Relaxed structures from a DFT study of the aqueous cleavage of the Si-Si bond of Si(OH)3-SiH3 (a cluster model of silicon) by HF2⁻; 2 further explicit waters

They can include metastable forms and fragments. Learned potentials proposed many of the starting structures.

The reactants' complex (2 F, 11 H, 5 O and 2 Si atoms, charge -1, singlet), relaxed in B3LYP-D4 in a continuum of water:
20
pbc="F F F"
O -0.161 0.295 -1.494
Si 0.384 1.07 -0.149
O 1.16 0.001 0.837
O -0.823 1.775 0.715
Si 1.787 2.805 -0.855
F -0.923 -2.214 -1.19
F -2.526 -2.193 0.465
O 1.5 -2.518 -0.11
O -2.506 0.065 1.964
H -0.478 -0.642 -1.418
H 1.379 -0.902 0.486
H -1.451 1.17 1.197
H 1.063 3.775 -1.721
H 2.333 3.552 0.311
H 2.936 2.265 -1.631
H -1.79 -2.212 -0.299
H 2.155 -2.606 -0.819
H 0.623 -2.531 -0.566
H -2.151 -0.182 2.832
H -2.512 -0.772 1.446

The products' complex (2 F, 11 H, 5 O and 2 Si atoms, charge -1, singlet), relaxed in B3LYP-D4 in a continuum of water:
20
pbc="F F F"
O -1.176 -0.086 -2.588
Si -1.332 0.221 -0.996
O -0.378 1.436 -0.485
O -1.195 -1.114 -0.085
Si -0.814 1.187 3.024
F -2.837 0.761 -0.829
F 1.2 -1.922 -0.317
O 2.042 0.481 0.177
O 0.957 -1.706 -2.897
H -0.402 -0.667 -2.828
H 0.545 1.181 -0.203
H -0.272 -1.526 -0.096
H -0.212 2.483 2.628
H -2.118 1.007 2.343
H -1.031 1.184 4.494
H 0.102 0.078 2.668
H 1.813 -0.483 0.043
H 2.222 0.571 1.125
H 1.734 -1.247 -3.252
H 1.15 -1.837 -1.925

An intermediate (2 F, 11 H, 5 O and 2 Si atoms, charge -1, singlet), relaxed in B3LYP-D4 in a continuum of water:
20
pbc="F F F"
O -0.942 1.185 2.357
Si -0.832 0.275 0.945
O 0.874 0.755 0.831
O -1.195 1.047 -0.526
Si -0.421 -2.044 0.951
F -2.555 -0.167 1.103
F 1.569 3.038 0.936
O 2.306 -0.362 -1.256
O 0.231 0.519 -2.795
H -1.83 1.167 2.74
H 1.399 0.313 0.123
H -2.135 0.981 -0.753
H -0.932 -2.669 2.208
H 1.01 -2.45 0.834
H -1.143 -2.72 -0.167
H 1.254 2.043 0.889
H 2.321 -1.33 -1.215
H 1.606 -0.141 -1.921
H -0.261 -0.159 -3.282
H -0.324 0.719 -2
